Relaxed structures: bilayer In2S5

The layers stand free in vacuum.

One layer alone (In2S5), relaxed in r2SCAN+rVV10:
7
Lattice="3.9818 -0.0506 0 -2.086 7.4171 0 0 0 25.92" pbc="T T F"
S -1.249 5.133 14.174
S 2.41 1.439 14.323
In 0.37 0.005 14.836
S -0.042 4.734 15.821
In 2.386 1.943 16.829
S 0.399 0.517 17.346
S 2.742 4.255 17.47
